Relaxed structures from a DFT study of an O vacancy near the interface of amorphous Al2O3 on amorphous InGa3Zn2O8

They can include metastable forms and reference structures, such as a clean host or a free molecule. Learned potentials proposed many of the starting structures, and made any amorphous part.

A reaction's end (Al52Ga30H2In10O157Zn20), relaxed in HSE06:
271
Lattice="11 0 0 0 11 0 0 0 25.3497" pbc="T T T"
Ga 8.393 3.983 0.165
In 2.541 3.909 0.309
O 7.845 9.518 0.272
O 0.309 9.974 0.256
Zn 3.571 0.732 0.692
Zn 7.629 0.451 0.775
O 5.537 7.298 0.79
Ga 5.567 5.297 0.887
Ga 9.585 9.16 0.91
Ga 3.451 7.356 0.977
O 5.838 3.237 1.12
O 3.71 5.479 1.059
O 9.013 5.502 1.143
O 1.53 7.78 1.178
In 0.012 6.258 1.296
O 8.942 2.869 1.54
Zn 10.911 2.993 1.546
O 0.35 1.105 1.682
O 2.988 2.38 1.656
O 3.296 10.163 1.74
Zn 1.446 9.752 1.862
O 6.306 0.446 2.206
O 9.013 10.621 2.161
O 9.869 7.877 2.343
O 0.655 4.533 2.405
Ga 6.061 2.197 2.592
O 5.995 5.55 2.742
Zn 8.321 6.48 2.74
O 3.892 7.848 2.767
O 7.23 8.063 3.032
Ga 10.34 0.484 3.095
Zn 8.709 3.742 3.216
Ga 5.6 7.332 3.26
Ga 2.829 2.093 3.44
Ga 3.846 9.931 3.456
In 7.292 10.063 3.459
O 0.395 9.923 3.58
O 4.659 2.621 3.829
O 7.296 2.538 3.92
Zn 4.76 4.66 3.883
O 0.93 6.795 3.896
Ga 10.713 8.169 3.965
O 2.875 0.427 4.12
Ga 1.244 4.873 4.099
O 10.013 1.883 4.282
O 8.696 5.297 4.273
Zn 2.783 7.194 4.297
O 5.421 9.809 4.376
O 1.773 3.009 4.586
O 3.091 5.272 4.668
O 2.957 8.977 5.016
O 8.582 10.725 4.969
O 5.164 7.259 5.115
Zn 1.611 10.411 5.115
Ga 8.3 1.577 5.18
Ga 5.465 2.523 5.543
O 5.89 4.324 5.601
O 10.044 8.092 5.644
O 0.521 4.743 5.841
Zn 10.697 2.95 5.868
Ga 4.623 8.879 5.94
O 6.631 1.231 6.099
In 7.802 5.022 6.165
Zn 4.801 5.923 6.405
O 8.745 2.906 6.481
In 2.437 3.901 6.523
Zn 10.738 6.386 6.585
O 4.046 2.482 6.734
In 9.106 9.627 6.701
O 0.604 10.343 6.706
O 4.534 10.468 6.973
O 7.09 9.22 7.237
Ga 6.301 10.865 7.328
O 9.162 5.778 7.445
O 0.952 2.511 7.453
O 1.305 7.106 7.503
O 3.628 5.127 7.729
O 6.302 6.042 7.653
O 4.225 8.066 7.749
Zn 1.508 0.65 7.774
Ga 0.855 8.805 7.79
O 8.878 0.308 8.069
Ga 4.445 1.941 8.439
In 8.031 2.241 8.455
O 10.107 8.92 8.494
Ga 3.868 9.798 8.642
O 6.123 1.173 8.688
Zn 2.874 6.737 8.698
In 6.173 7.849 8.773
O 3.152 0.758 8.887
Ga 5.431 4.858 8.928
O 2.056 9.53 8.931
O 7.105 4.006 9.055
Ga 0.357 2.756 9.227
Zn 8.762 5.145 9.203
O 9.631 3.229 9.513
O 4.481 3.315 9.647
O 5.453 9.697 9.644
O 0.264 0.887 9.705
O 1.613 3.957 9.844
Ga 9.607 10.938 9.766
Ga 9.491 7.925 9.912
O 4.848 6.316 9.963
O 7.775 7.324 9.971
O 10.062 6.246 10.338
Zn 1.94 0.059 10.373
Zn 6.289 0.239 10.555
O 8.218 0.991 10.56
O 2.115 6.922 10.644
Ga 3.082 3.345 10.835
O 9.792 9.479 10.993
In 0.732 5.418 11.153
O 2.963 9.807 11.379
O 2.449 1.76 11.558
In 9.126 2.57 11.656
Zn 7.839 6.294 11.737
Ga 4.434 6.356 11.766
Ga 2.207 8.275 11.925
O 10.961 3.53 11.964
O 5.329 1 12.079
O 3.566 4.656 12.051
O 8.211 4.436 12.163
O 6.078 6.879 12.419
Zn 3.689 0.134 12.568
Ga 9.853 9.075 12.831
O 10.309 1.101 12.851
Ga 1.097 1.536 12.853
O 3.499 7.444 13
O 8.498 7.821 12.96
O 0.63 8.299 13.004
O 0.613 5.616 13.268
Ga 6.193 1.83 13.429
O 1.98 0.064 13.562
O 8.035 2.085 13.626
Ga 6.74 8.208 13.552
O 6.001 3.638 13.698
Al 0.04 4.027 13.675
Zn 4.132 4.127 13.783
Al 7.829 4.058 13.847
O 6.564 9.999 13.803
O 1.282 2.856 14.092
Al 0.711 7.017 14.267
O 9.72 10.006 14.41
Ga 9.448 0.933 14.59
O 9.554 4.004 14.611
O 7.513 5.566 14.817
Al 3.748 7.461 14.851
O 4.227 5.674 15.044
O 5.529 1.325 15.132
O 5.804 7.575 15.112
O 3.377 9.267 15.101
Al 2.016 10.441 15.189
O 2.095 6.734 15.261
O 10.339 7.245 15.31
Al 6.491 10.807 15.335
O 3.312 3.4 15.511
Al 5.898 5.754 15.65
Al 8.791 6.452 15.754
O 8.09 0.335 15.917
O 10.557 1.88 15.903
Al 1.451 2.483 15.866
Al 2.568 5.086 15.897
Al 9.968 8.96 15.881
O 2.295 0.935 16.062
O 8.309 8.187 16.107
O 0.671 9.618 16.067
Al 4.814 2.665 16.18
O 0.867 4.246 16.17
Al 9.888 3.549 16.42
O 5.861 4.086 16.505
O 5.767 9.764 16.531
Al 6.633 8.18 16.749
Al 4.098 9.329 16.742
O 9.059 5.15 16.947
O 8.172 2.829 16.953
O 4.089 7.612 16.982
O 6.756 6.335 17.194
Al 7.401 4.373 17.366
Al 8.059 1.171 17.488
O 2.702 5.284 17.631
O 2.912 10.15 17.625
O 4.372 1.883 17.655
O 1.609 2.49 17.825
Al 1.162 9.566 17.811
Al 2.736 0.975 17.929
Al 1.26 4.309 18.249
Al 2.955 6.952 18.151
O 10.296 9.066 18.207
O 6.631 0.562 18.336
O 10.37 3.429 18.275
O 1.482 7.901 18.265
O 9.452 0.782 18.506
O 6.937 8.49 18.475
O 0.967 0.163 18.626
Al 0.012 1.774 18.59
O 0.207 5.68 18.686
Al 7.346 6.796 18.945
Al 9.554 5.013 19.041
Al 10.837 7.395 19.021
O 7.605 4.703 19.094
O 9.08 6.81 19.123
Al 5.205 1.47 19.188
Al 6.468 10 19.407
Al 9.563 10.225 19.383
O 4.8 9.297 19.615
O 3.482 0.858 19.664
O 3.617 6.764 19.749
O 2.016 4.195 20.006
O 6.022 2.822 20.104
O 6.087 6.384 20.119
O 8.06 10.042 20.238
O 0.564 1.86 20.298
Al 1.077 0.109 20.51
Al 6.208 4.618 20.48
O 5.781 0.376 20.61
Al 5.007 7.784 20.622
O 2.179 9.688 20.602
Al 3.059 5.444 20.747
O 0.253 7.449 20.745
Al 3.866 10.391 20.682
O 9.799 4.732 20.826
O 10.519 10.309 20.827
Al 1.466 3.01 21.211
Al 6.627 1.718 21.441
O 4.477 4.569 21.364
Al 0.225 5.765 21.593
Al 1.829 8.109 21.557
O 6.335 8.578 21.571
O 8.334 2.171 21.903
O 1.988 6.242 21.867
O 3.712 8.196 21.877
Al 7.71 9.511 21.895
O 7.186 4.628 21.996
Al 8.823 3.919 22.059
O 2.832 2.394 22.2
O 1.119 0.352 22.303
O 0.658 4.01 22.359
O 4.003 10.886 22.491
Al 4.259 3.341 22.609
Al 10.726 10.149 22.626
H 8.102 6.692 22.693
O 7.187 0.038 22.84
O 5.702 2.337 22.82
O 9.178 9.006 22.764
Al 2.591 0.813 23.033
O 10.406 6.041 23.132
O 0.911 8.805 23.053
Al 6.827 5.806 23.304
Al 8.489 1.247 23.442
O 5.319 6.541 23.435
Al 9.417 7.407 23.546
Al 4.352 7.957 23.476
Al 5.464 10.83 23.526
O 9.285 3.832 23.823
O 10.023 0.468 23.861
Al 0.042 4.31 23.962
O 5.493 9.187 24.16
O 4.172 3.515 24.359
O 2.993 8.03 24.614
O 2.159 0.696 24.695
Al 5.755 2.544 24.743
H 7.747 7.257 24.671
O 7.575 1.928 24.798
O 6.81 4.786 24.816
Al 1.14 8.415 24.791
O 5.147 0.862 24.914
O 0.495 2.758 24.977
O 1.042 5.247 25.087
O 10.302 7.795 25.05
Al 0.438 0.878 25.17
Al 6.62 8.323 25.216

A reaction's end (Al52Ga30In10O157Zn20), relaxed in HSE06:
269
Lattice="11 0 0 0 11 0 0 0 25.3497" pbc="T T T"
O 7.847 9.285 0.128
Ga 8.377 3.849 0.229
O 0.22 9.873 0.225
In 2.557 3.94 0.414
Zn 7.485 0.229 0.65
Zn 3.568 0.705 0.669
Ga 9.532 9.026 0.898
Ga 5.617 5.271 0.96
O 3.742 5.534 1.048
O 5.955 7.184 0.983
Ga 3.232 7.33 1.031
O 5.799 3.205 1.191
O 8.912 5.42 1.171
In 10.908 6.141 1.208
O 1.397 7.694 1.162
O 9.036 2.793 1.598
O 0.331 0.918 1.72
O 2.944 2.334 1.672
Zn 10.989 2.836 1.664
O 3.227 10.135 1.718
Zn 1.359 9.885 1.857
O 8.929 10.496 2.097
O 6.269 0.351 2.169
O 0.757 4.476 2.33
O 9.841 7.758 2.321
Ga 6.041 2.097 2.6
O 3.905 7.835 2.694
O 5.995 5.45 2.824
Zn 8.286 6.402 2.797
Ga 10.207 0.364 3.116
Ga 5.633 7.283 3.117
Zn 8.716 3.644 3.258
O 7.287 7.971 3.353
Ga 3.798 9.889 3.428
Ga 2.814 2.043 3.463
In 7.252 9.999 3.472
O 0.318 9.842 3.576
O 7.273 2.447 3.924
O 4.646 2.53 3.855
O 0.987 6.743 3.891
Ga 10.717 8.064 3.934
Zn 4.78 4.579 3.952
O 2.804 0.368 4.098
Ga 1.249 4.84 4.074
O 9.992 1.84 4.249
O 8.735 5.2 4.302
Zn 2.864 7.128 4.317
O 5.369 9.817 4.363
O 1.721 2.955 4.577
O 3.087 5.174 4.668
O 8.625 10.687 4.917
O 5.014 7.222 5.034
O 2.917 8.946 4.985
Zn 1.546 10.344 5.091
Ga 8.301 1.528 5.197
Ga 5.473 2.448 5.559
O 5.909 4.248 5.65
O 10.068 8.035 5.63
Zn 10.722 2.908 5.833
O 0.525 4.713 5.823
Ga 4.592 8.863 5.904
O 6.649 1.164 6.117
In 7.824 4.966 6.186
Zn 4.832 5.923 6.39
O 8.77 2.852 6.483
In 2.446 3.885 6.507
Zn 10.751 6.347 6.585
O 4.032 2.438 6.728
In 9.12 9.579 6.677
O 0.581 10.312 6.709
O 4.539 10.441 6.963
O 7.106 9.183 7.216
O 0.963 2.491 7.445
Ga 6.305 10.816 7.367
O 9.183 5.734 7.459
O 1.317 7.071 7.508
O 6.323 6.037 7.63
O 3.659 5.106 7.715
O 4.229 8.047 7.735
Zn 1.509 0.626 7.753
Ga 0.854 8.769 7.788
O 8.86 0.266 8.07
Ga 4.438 1.924 8.438
In 8.037 2.217 8.458
O 10.108 8.881 8.483
Ga 3.865 9.778 8.627
O 6.119 1.165 8.69
Zn 2.892 6.716 8.686
In 6.185 7.834 8.755
O 3.15 0.734 8.876
Ga 5.432 4.844 8.9
O 2.054 9.51 8.92
O 7.109 3.994 9.027
Ga 0.363 2.75 9.212
Zn 8.77 5.13 9.219
O 9.637 3.217 9.519
O 4.483 3.306 9.638
O 5.473 9.699 9.608
O 0.26 0.882 9.697
O 1.608 3.964 9.836
Ga 9.604 10.933 9.767
O 4.859 6.306 9.944
Ga 9.494 7.92 9.919
O 7.776 7.322 9.97
Zn 1.932 0.051 10.356
O 10.059 6.243 10.358
Zn 6.292 0.242 10.551
O 8.221 0.998 10.556
O 2.126 6.922 10.643
Ga 3.085 3.359 10.821
O 9.797 9.481 10.994
In 0.739 5.425 11.159
O 2.97 9.816 11.364
O 2.45 1.772 11.535
In 9.135 2.581 11.657
Zn 7.843 6.311 11.739
Ga 4.441 6.37 11.747
Ga 2.207 8.286 11.915
O 10.972 3.542 11.983
O 3.57 4.67 12.038
O 5.337 1.02 12.067
O 8.216 4.451 12.155
O 6.08 6.906 12.41
Zn 3.687 0.167 12.535
O 10.312 1.104 12.841
Ga 1.094 1.566 12.828
Ga 9.861 9.098 12.848
O 3.508 7.463 12.983
O 8.505 7.841 12.964
O 0.638 8.322 13.006
O 0.619 5.644 13.279
Ga 6.2 1.857 13.415
O 1.989 0.096 13.537
Ga 6.748 8.236 13.543
O 8.043 2.108 13.62
O 6.007 3.665 13.691
Al 0.06 4.053 13.695
Al 7.836 4.085 13.841
Zn 4.136 4.154 13.773
O 6.58 10.029 13.792
O 1.3 2.868 14.081
Al 0.715 7.048 14.279
O 9.732 10.024 14.434
Ga 9.463 0.947 14.586
O 9.558 4.029 14.611
O 7.522 5.602 14.805
Al 3.759 7.492 14.822
O 4.235 5.708 15.033
O 5.538 1.358 15.121
O 5.797 7.614 15.1
O 3.391 9.296 15.09
Al 2.037 10.481 15.159
O 2.111 6.776 15.26
O 10.353 7.281 15.337
Al 6.503 10.843 15.322
O 3.328 3.433 15.503
Al 5.906 5.792 15.637
Al 8.792 6.495 15.751
O 8.095 0.376 15.914
O 10.568 1.905 15.895
Al 1.479 2.516 15.853
Al 2.584 5.125 15.894
Al 9.985 8.997 15.939
O 0.711 9.659 16.044
O 2.326 0.966 16.053
O 0.892 4.279 16.132
O 8.304 8.222 16.096
Al 4.833 2.704 16.165
Al 9.889 3.571 16.406
O 5.87 4.128 16.49
O 5.776 9.809 16.524
Al 6.63 8.219 16.74
Al 4.109 9.361 16.724
O 9.055 5.182 16.945
O 8.173 2.875 16.964
O 4.114 7.655 17.015
O 6.755 6.381 17.181
Al 7.39 4.418 17.374
Al 8.071 1.215 17.479
O 2.72 5.317 17.633
O 2.962 10.202 17.64
O 4.401 1.953 17.66
O 1.634 2.528 17.815
Al 1.206 9.623 17.775
Al 2.773 1.029 17.921
O 10.279 9.113 18.109
O 10.399 3.459 18.23
Al 1.27 4.346 18.24
Al 2.962 6.988 18.165
O 1.497 7.963 18.24
O 6.636 0.637 18.334
O 9.46 0.808 18.496
O 6.931 8.547 18.466
O 0.989 0.191 18.614
Al 0.026 1.801 18.571
O 0.217 5.739 18.582
Al 7.346 6.843 18.934
Al 9.568 5.066 18.956
Al 10.85 7.438 18.956
O 7.594 4.793 19.094
O 9.09 6.872 19.082
Al 5.229 1.581 19.209
Al 6.475 10.084 19.372
Al 9.548 10.236 19.351
O 3.503 0.946 19.662
O 4.838 9.362 19.694
O 3.559 6.82 19.796
O 1.99 4.246 20.04
O 6.07 6.469 20.116
O 6.014 2.948 20.154
O 8.045 10.064 20.235
O 0.569 1.876 20.28
Al 1.077 0.124 20.498
O 5.809 0.489 20.617
Al 6.246 4.731 20.553
O 2.232 9.734 20.63
O 9.874 4.718 20.678
O 0.28 7.499 20.676
Al 5.005 7.843 20.671
Al 3.893 10.508 20.678
Al 3.014 5.502 20.811
O 10.529 10.296 20.78
Al 1.405 3.05 21.22
Al 6.655 1.835 21.483
O 4.461 4.692 21.482
Al 0.115 5.842 21.542
Al 1.823 8.131 21.548
O 6.316 8.592 21.703
O 1.871 6.237 21.927
O 3.695 8.107 21.943
Al 7.685 9.583 21.91
O 8.328 2.367 21.955
Al 8.97 4.222 22.146
O 7.28 4.903 22.053
O 2.773 2.442 22.246
O 1.087 0.368 22.289
O 0.501 3.973 22.385
O 4.008 10.933 22.488
Al 10.693 10.137 22.595
Al 4.214 3.389 22.657
O 9.158 9.023 22.727
O 7.189 0.131 22.845
O 5.698 2.451 22.844
O 9.844 6.012 22.785
Al 2.557 0.813 23.039
O 0.899 8.806 23.033
Al 8.531 1.4 23.455
Al 6.886 5.873 23.503
Al 5.468 10.874 23.54
Al 9.168 7.416 23.581
Al 4.302 8.043 23.554
O 10.008 0.475 23.845
O 5.431 6.742 23.813
O 9.33 3.717 23.932
Al 0.097 3.933 24.058
O 5.428 9.258 24.251
O 4.117 3.538 24.407
O 2.135 0.542 24.691
O 2.934 8.03 24.665
Al 5.768 2.635 24.765
O 6.743 4.599 24.821
Al 1.059 8.372 24.771
O 5.148 0.927 24.91
O 7.577 1.911 24.868
O 0.97 5.125 25.004
O 10.278 7.658 24.97
Al 6.607 8.081 24.962
O 0.549 2.565 25.064
Al 0.407 0.735 25.173
